Relaxed structures: Imma Ca3GeO(110) on P63/mmc MoS2(0001)

2 cells of Ca3GeO(110) on 8 of MoS2(0001), with [001] along [11-20]; the film is strained by −4.3% and −4.8% in the plane and +2.8% along its normal. The learned potential PET-MAD placed the film on the substrate, for up to three pairs of terminations. DFT then relaxed up to 6 Å on each side of the interface, with the rest of the substrate held and the rest of the film rigid, and the same atoms of each slab alone.

The interface (54 Ca, 18 Ge, 32 Mo, 18 O and 64 S atoms), relaxed in r2SCAN+rVV10:
186
Lattice="6.3495 0 0 0 10.9977 0 0 0 64" pbc="T T F"
S 1.586 0.918 7.38
S 4.761 0.918 7.38
S 3.174 3.667 7.38
S 6.348 3.667 7.38
S 1.586 6.417 7.38
S 4.761 6.417 7.38
S 3.174 9.166 7.38
S 6.348 9.166 7.38
Mo 3.173 1.833 8.935
Mo 6.347 1.833 8.935
Mo 1.585 4.583 8.935
Mo 4.76 4.583 8.935
Mo 3.173 7.332 8.935
Mo 6.347 7.332 8.935
Mo 1.585 10.082 8.935
Mo 4.76 10.082 8.935
S 1.585 0.918 10.491
S 4.76 0.918 10.491
S 3.173 3.668 10.491
S 6.347 3.668 10.491
S 1.585 6.417 10.491
S 4.76 6.417 10.491
S 3.173 9.167 10.491
S 6.347 9.167 10.491
S 0 1.833 13.541
S 3.175 1.833 13.541
S 1.587 4.582 13.541
S 4.762 4.582 13.541
S 0 7.332 13.541
S 3.175 7.332 13.541
S 1.587 10.081 13.541
S 4.762 10.081 13.541
Mo 1.587 0.916 15.096
Mo 4.762 0.916 15.096
Mo 0 3.666 15.096
Mo 3.175 3.666 15.096
Mo 1.587 6.415 15.096
Mo 4.762 6.415 15.096
Mo 0 9.165 15.096
Mo 3.175 9.165 15.096
S 0 1.833 16.652
S 3.175 1.833 16.652
S 1.587 4.582 16.652
S 4.762 4.582 16.652
S 0 7.332 16.652
S 3.175 7.332 16.652
S 1.587 10.081 16.652
S 4.762 10.081 16.652
S 1.587 0.916 19.742
S 4.762 0.916 19.742
S 0 3.666 19.742
S 3.175 3.666 19.742
S 1.587 6.415 19.742
S 4.762 6.415 19.742
S 0 9.165 19.742
S 3.175 9.165 19.742
Mo 0 1.833 21.298
Mo 3.175 1.833 21.298
Mo 1.587 4.582 21.298
Mo 4.762 4.582 21.298
Mo 0 7.332 21.298
Mo 3.175 7.332 21.298
Mo 1.587 10.081 21.298
Mo 4.762 10.081 21.298
S 1.587 0.916 22.853
S 4.762 0.916 22.853
S 0 3.666 22.853
S 3.175 3.666 22.853
S 1.587 6.415 22.853
S 4.762 6.415 22.853
S 0 9.165 22.853
S 3.175 9.165 22.853
S 3.146 1.864 25.946
S 1.574 4.614 25.868
S 4.746 10.077 25.908
S 6.323 1.886 25.962
S 4.751 4.602 25.964
S 0.001 7.345 25.959
S 3.133 7.348 25.969
S 1.56 10.116 25.954
Mo 1.56 0.949 27.503
Mo 4.732 0.878 27.474
Mo 3.079 3.725 27.493
Mo 0.075 3.751 27.503
Mo 1.557 6.347 27.52
Mo 4.752 6.452 27.5
Mo 3.172 9.219 27.499
Mo 6.314 9.195 27.508
S 3.189 1.868 29.032
S 6.273 1.883 29.043
S 4.732 4.62 29.035
S 3.151 7.368 29.037
S 1.563 10.089 29.05
S 6.329 7.349 29.076
S 4.743 10.099 29.09
S 1.604 4.557 29.206
Ca 1.536 1.018 31.131
Ge 1.945 3.938 31.618
Ca 5.06 3.691 31.692
Ca 3.195 6.664 31.775
O 4.955 5.791 32.916
O 1.993 0.368 33.08
Ca 0.524 5.087 33.941
Ca 3.748 10.49 33.879
Ca 2.038 2.23 34.24
Ge 2.037 7.746 34.341
Ge 5.175 2.201 34.358
Ca 5.257 7.598 34.374
Ca 0.621 10.473 34.505
Ca 3.716 4.915 34.553
O 1.908 4.103 35.648
O 5.13 9.562 35.583
Ca 0.199 3.189 36.846
Ca 3.398 8.711 36.864
Ca 4.942 0.469 36.951
Ca 1.768 5.96 37.003
Ge 1.894 0.437 37.109
Ge 5.074 5.95 37.073
Ca 3.344 3.193 37.257
Ca 0.212 8.748 37.255
O 5.097 2.279 38.419
O 1.922 7.778 38.419
Ca 0.43 1.267 39.621
Ca 3.604 6.766 39.621
Ge 1.956 4.111 39.809
Ca 5.317 4.1 39.826
Ca 2.142 9.598 39.826
Ge 5.131 9.61 39.809
Ca 3.597 1.444 39.987
Ca 0.422 6.943 39.987
O 1.922 0.446 41.206
O 5.097 5.945 41.206
Ca 3.42 4.945 42.419
Ca 0.245 10.444 42.419
Ca 1.704 2.287 42.59
Ge 5.067 2.282 42.594
Ge 1.892 7.781 42.594
Ca 4.878 7.785 42.59
Ca 0.247 5.125 42.784
Ca 3.421 10.624 42.784
O 1.922 4.111 43.992
O 5.097 9.61 43.992
Ca 3.604 3.099 45.194
Ca 0.43 8.598 45.194
Ge 1.956 0.444 45.382
Ca 5.317 0.432 45.399
Ca 2.142 5.931 45.399
Ge 5.131 5.943 45.382
Ca 0.422 3.275 45.56
Ca 3.597 8.774 45.56
O 5.097 2.278 46.779
O 1.922 7.777 46.779
Ca 3.42 1.277 47.992
Ca 0.245 6.776 47.992
Ge 1.892 4.114 48.167
Ca 4.878 4.118 48.163
Ca 1.704 9.617 48.163
Ge 5.067 9.613 48.167
Ca 0.247 1.458 48.356
Ca 3.421 6.957 48.356
O 1.922 0.444 49.565
O 5.097 5.943 49.565
Ca 0.43 4.931 50.766
Ca 3.604 10.429 50.766
Ge 5.113 2.274 50.87
Ge 1.949 7.756 50.894
Ca 5.317 7.749 50.975
Ca 2.128 2.241 51.051
Ca 3.6 5.039 51.152
Ca 0.42 10.585 51.158
O 5.096 9.595 52.328
O 1.88 4.133 52.425
Ca 3.33 8.694 53.398
Ca 0.056 3.152 53.489
Ge 5.012 5.936 53.631
Ge 1.795 0.51 53.665
Ca 1.699 6.069 53.691
Ca 4.846 0.411 53.806
Ca 0.156 8.705 54.081
Ca 3.279 3.231 54.193
O 5.034 2.293 54.986
O 2.109 7.872 55.103
Ca 3.984 7.056 56.159
Ca 2.113 9.881 56.282
Ge 5.116 9.711 56.475
Ca 5.792 1.459 56.735

The strained slab of Imma Ca3GeO(110) alone (54 Ca, 18 Ge and 18 O atoms), relaxed in r2SCAN+rVV10:
90
Lattice="6.3495 0 0 0 10.9977 0 0 0 40.32" pbc="T T F"
Ca 1.114 1.308 7.469
Ge 1.877 4.056 7.683
Ca 4.88 3.913 7.836
Ca 2.996 6.724 7.996
O 4.855 5.892 9.057
O 1.93 0.458 9.181
Ca 3.689 10.546 9.98
Ca 0.472 5.076 10.06
Ca 2.091 2.322 10.386
Ge 5.192 2.25 10.447
Ca 5.235 7.676 10.491
Ge 1.96 7.819 10.523
Ca 3.649 5.011 10.73
Ca 0.568 10.58 10.661
O 5.078 9.634 11.724
O 1.868 4.16 11.828
Ca 0.158 3.222 12.983
Ca 3.358 8.762 13.008
Ca 4.876 0.53 13.091
Ca 1.69 6.018 13.166
Ge 5.021 6.007 13.234
Ge 1.855 0.501 13.269
Ca 3.293 3.275 13.439
Ca 0.171 8.82 13.397
O 5.05 2.341 14.574
O 1.875 7.84 14.574
Ca 0.382 1.329 15.775
Ca 3.557 6.827 15.775
Ge 1.909 4.173 15.964
Ca 5.27 4.161 15.981
Ca 2.095 9.66 15.981
Ge 5.084 9.672 15.964
Ca 3.55 1.505 16.142
Ca 0.375 7.004 16.142
O 1.875 0.507 17.361
O 5.05 6.006 17.361
Ca 3.372 5.006 18.574
Ca 0.198 10.505 18.574
Ca 1.656 2.348 18.744
Ge 5.02 2.343 18.749
Ge 1.845 7.842 18.749
Ca 4.831 7.847 18.744
Ca 0.199 5.186 18.938
Ca 3.374 10.685 18.938
O 1.875 4.172 20.147
O 5.05 9.671 20.147
Ca 3.557 3.16 21.348
Ca 0.382 8.659 21.348
Ge 1.909 0.506 21.537
Ge 5.084 6.004 21.537
Ca 5.27 0.494 21.554
Ca 2.095 5.993 21.554
Ca 0.375 3.337 21.715
Ca 3.55 8.836 21.715
O 5.05 2.339 22.934
O 1.875 7.838 22.934
Ca 3.372 1.339 24.147
Ca 0.198 6.838 24.147
Ge 1.845 4.175 24.322
Ca 4.831 4.18 24.317
Ca 1.656 9.678 24.317
Ge 5.02 9.674 24.322
Ca 0.199 1.519 24.511
Ca 3.374 7.018 24.511
O 1.875 0.505 25.72
O 5.05 6.004 25.72
Ca 0.382 4.992 26.921
Ca 3.557 10.491 26.921
Ge 5.066 2.336 27.024
Ge 1.902 7.818 27.049
Ca 5.27 7.81 27.13
Ca 2.081 2.303 27.206
Ca 3.553 5.101 27.306
Ca 0.373 10.647 27.313
O 5.049 9.657 28.483
O 1.833 4.194 28.58
Ca 0.009 3.213 29.644
Ca 3.283 8.755 29.552
Ge 1.748 0.571 29.82
Ge 4.965 5.998 29.786
Ca 1.652 6.13 29.845
Ca 4.799 0.472 29.961
Ca 0.109 8.767 30.236
Ca 3.231 3.293 30.348
O 4.987 2.355 31.141
O 2.062 7.934 31.258
Ca 3.937 7.118 32.314
Ca 2.066 9.943 32.437
Ge 5.069 9.773 32.63
Ca 5.745 1.52 32.89

The interface (54 Ca, 18 Ge, 32 Mo, 18 O and 64 S atoms), relaxed in r2SCAN+rVV10:
186
Lattice="6.3495 0 0 0 10.9977 0 0 0 61.44" pbc="T T F"
S 1.586 0.918 6.873
S 4.761 0.918 6.873
S 3.174 3.667 6.873
S 6.348 3.667 6.873
S 1.586 6.417 6.873
S 4.761 6.417 6.873
S 3.174 9.166 6.873
S 6.348 9.166 6.873
Mo 3.173 1.833 8.429
Mo 6.347 1.833 8.429
Mo 1.585 4.583 8.429
Mo 4.76 4.583 8.429
Mo 3.173 7.332 8.429
Mo 6.347 7.332 8.429
Mo 1.585 10.082 8.429
Mo 4.76 10.082 8.429
S 1.585 0.918 9.984
S 4.76 0.918 9.984
S 3.173 3.668 9.984
S 6.347 3.668 9.984
S 1.585 6.417 9.984
S 4.76 6.417 9.984
S 3.173 9.167 9.984
S 6.347 9.167 9.984
S 0 1.833 13.034
S 3.175 1.833 13.034
S 1.587 4.582 13.034
S 4.762 4.582 13.034
S 0 7.332 13.034
S 3.175 7.332 13.034
S 1.587 10.081 13.034
S 4.762 10.081 13.034
Mo 1.587 0.916 14.59
Mo 4.762 0.916 14.59
Mo 0 3.666 14.59
Mo 3.175 3.666 14.59
Mo 1.587 6.415 14.59
Mo 4.762 6.415 14.59
Mo 0 9.165 14.59
Mo 3.175 9.165 14.59
S 0 1.833 16.145
S 3.175 1.833 16.145
S 1.587 4.582 16.145
S 4.762 4.582 16.145
S 0 7.332 16.145
S 3.175 7.332 16.145
S 1.587 10.081 16.145
S 4.762 10.081 16.145
S 1.587 0.916 19.235
S 4.762 0.916 19.235
S 0 3.666 19.235
S 3.175 3.666 19.235
S 1.587 6.415 19.235
S 4.762 6.415 19.235
S 0 9.165 19.235
S 3.175 9.165 19.235
Mo 0 1.833 20.791
Mo 3.175 1.833 20.791
Mo 1.587 4.582 20.791
Mo 4.762 4.582 20.791
Mo 0 7.332 20.791
Mo 3.175 7.332 20.791
Mo 1.587 10.081 20.791
Mo 4.762 10.081 20.791
S 1.587 0.916 22.347
S 4.762 0.916 22.347
S 0 3.666 22.347
S 3.175 3.666 22.347
S 1.587 6.415 22.347
S 4.762 6.415 22.347
S 0 9.165 22.347
S 3.175 9.165 22.347
S 6.328 1.835 25.442
S 1.568 4.551 25.449
S 3.136 7.257 25.431
S 1.538 10.065 25.408
S 4.74 10.06 25.412
S 3.155 1.822 25.477
S 4.719 4.546 25.455
S 6.313 7.283 25.489
Mo 3.133 9.125 26.944
Mo 1.552 0.888 26.991
Mo 4.759 0.882 27
Mo 3.136 3.667 27.036
Mo 6.329 3.678 27.011
Mo 1.573 6.348 27.023
Mo 4.704 6.355 27.014
Mo 6.314 9.153 26.991
S 6.324 1.852 28.532
S 1.588 10.026 28.513
S 4.681 10.026 28.51
S 3.182 1.8 28.609
S 4.705 4.556 28.642
S 3.123 7.303 28.58
S 6.317 7.299 28.64
S 1.586 4.577 28.677
O 6.138 0.009 30.503
Ca 1.593 0.838 30.774
Ca 4.542 6.419 30.936
Ca 6.191 9.047 31.007
Ca 3.023 3.547 31.198
Ca 1.335 6.265 31.318
Ge 6.037 3.654 31.504
Ge 2.902 9.035 31.513
Ca 4.703 0.803 31.692
O 6.016 7.208 32.513
O 2.823 1.786 32.604
Ca 1.114 2.652 33.858
Ca 4.373 8.195 33.879
Ge 2.762 5.402 33.965
Ca 5.821 5.4 33.976
Ca 2.61 10.898 34.009
Ca 1.158 8.111 34.108
Ca 4.259 2.635 34.246
Ge 5.965 10.903 34.242
O 5.973 3.583 35.433
O 2.805 9.05 35.418
Ca 1.294 4.571 36.607
Ca 4.469 10.07 36.607
Ge 2.82 1.727 36.796
Ca 6.181 1.739 36.813
Ca 3.006 7.238 36.813
Ge 5.995 7.226 36.796
Ca 4.461 4.394 36.974
Ca 1.287 9.893 36.974
O 2.787 5.392 38.193
O 5.961 10.891 38.193
Ca 4.284 0.894 39.406
Ca 1.109 6.393 39.406
Ca 2.568 3.552 39.576
Ge 5.931 3.556 39.581
Ge 2.756 9.055 39.581
Ca 5.743 9.051 39.576
Ca 1.111 0.713 39.77
Ca 4.286 6.212 39.77
O 2.786 1.727 40.979
O 5.961 7.226 40.979
Ca 4.469 2.74 42.18
Ca 1.294 8.238 42.18
Ge 2.82 5.394 42.369
Ca 6.181 5.406 42.386
Ca 3.006 10.905 42.386
Ge 5.995 10.893 42.369
Ca 1.287 2.563 42.546
Ca 4.461 8.062 42.546
O 5.961 3.561 43.766
O 2.787 9.06 43.766
Ca 4.284 4.561 44.978
Ca 1.109 10.06 44.978
Ca 5.743 1.72 45.149
Ca 2.568 7.219 45.149
Ge 2.757 1.725 45.154
Ge 5.931 7.224 45.154
Ca 1.111 4.381 45.343
Ca 4.286 9.88 45.343
O 2.786 5.395 46.552
O 5.961 10.893 46.552
Ca 1.294 0.908 47.753
Ca 4.469 6.407 47.753
Ge 5.995 3.563 47.941
Ge 2.82 9.062 47.941
Ca 3.006 3.574 47.958
Ca 6.181 9.073 47.958
Ca 4.461 0.731 48.119
Ca 1.287 6.23 48.119
O 2.775 1.735 49.332
O 5.952 7.226 49.328
Ca 1.036 2.772 50.419
Ca 4.211 8.172 50.439
Ge 2.732 5.384 50.618
Ge 5.934 10.898 50.635
Ca 2.578 10.922 50.774
Ca 5.744 5.446 50.926
Ca 1.08 8.084 50.924
Ca 4.182 2.661 50.987
O 5.976 3.49 52.209
O 2.824 9.016 52.161
Ca 4.633 9.862 53.116
Ca 6.264 1.543 53.181
Ca 1.492 4.411 53.328
Ca 3.138 6.947 53.399
Ge 2.917 1.482 53.528
Ge 6.115 7.238 53.47
Ca 1.515 9.714 53.867
Ca 4.625 4.179 54.343
O 2.944 5.235 54.592

The strained slab of Imma Ca3GeO(110) alone (54 Ca, 18 Ge and 18 O atoms), relaxed in r2SCAN+rVV10:
90
Lattice="6.3495 0 0 0 10.9977 0 0 0 38.4" pbc="T T F"
O 6.122 0.02 6.98
Ca 1.514 0.978 7.174
Ca 4.654 6.528 7.706
Ge 6.047 3.766 8.052
Ge 2.897 8.993 8.13
Ca 4.699 0.902 8.239
Ca 6.245 9.299 8.177
Ca 2.998 3.69 8.378
Ca 1.402 6.385 8.436
O 2.784 1.751 9.356
O 5.963 7.233 9.419
Ca 0.973 2.549 10.595
Ca 2.557 10.793 10.616
Ca 4.228 8.14 10.675
Ca 5.73 5.326 10.796
Ge 2.721 5.348 10.9
Ge 5.869 10.86 10.948
Ca 1.004 8.081 11.125
Ca 4.165 2.476 11.158
O 5.914 3.522 12.224
O 2.741 9.03 12.235
Ca 1.248 4.543 13.434
Ca 4.423 10.042 13.434
Ge 2.775 1.699 13.623
Ca 6.135 1.711 13.639
Ca 2.961 7.21 13.639
Ge 5.949 7.198 13.623
Ca 4.416 4.367 13.8
Ca 1.241 9.866 13.8
O 2.741 5.365 15.02
O 5.916 10.864 15.02
Ca 4.238 0.866 16.233
Ca 1.063 6.365 16.233
Ca 2.522 3.524 16.403
Ge 5.886 3.529 16.408
Ge 2.711 9.028 16.408
Ca 5.697 9.023 16.403
Ca 1.065 0.686 16.597
Ca 4.24 6.185 16.597
O 2.741 1.7 17.806
O 5.916 7.199 17.806
Ca 4.423 2.712 19.007
Ca 1.248 8.211 19.007
Ge 2.775 5.367 19.195
Ca 6.135 5.378 19.212
Ca 2.961 10.877 19.212
Ge 5.949 10.865 19.195
Ca 1.241 2.535 19.373
Ca 4.416 8.034 19.373
O 5.916 3.533 20.592
O 2.741 9.032 20.592
Ca 4.238 4.533 21.805
Ca 1.063 10.032 21.805
Ge 2.711 1.697 21.98
Ca 5.697 1.692 21.976
Ca 2.522 7.191 21.976
Ge 5.886 7.196 21.98
Ca 1.065 4.353 22.17
Ca 4.24 9.852 22.17
O 2.741 5.367 23.378
O 5.916 10.866 23.378
Ca 1.248 0.88 24.58
Ca 4.423 6.379 24.58
Ca 2.961 3.547 24.785
Ge 5.949 3.535 24.768
Ge 2.775 9.034 24.768
Ca 6.135 9.046 24.785
Ca 4.416 0.704 24.946
Ca 1.241 6.202 24.946
O 2.729 1.707 26.159
O 5.906 7.199 26.154
Ca 0.991 2.745 27.246
Ca 4.166 8.144 27.266
Ge 2.687 5.356 27.445
Ge 5.888 10.87 27.462
Ca 2.532 10.894 27.601
Ca 4.136 2.634 27.814
Ca 5.698 5.418 27.752
Ca 1.035 8.056 27.751
O 5.93 3.462 29.036
O 2.778 8.988 28.988
Ca 4.587 9.834 29.942
Ca 6.218 1.515 30.007
Ca 1.446 4.383 30.155
Ca 3.093 6.919 30.225
Ge 6.07 7.21 30.296
Ge 2.871 1.454 30.354
Ca 1.47 9.687 30.694
Ca 4.579 4.152 31.169
O 2.898 5.207 31.419
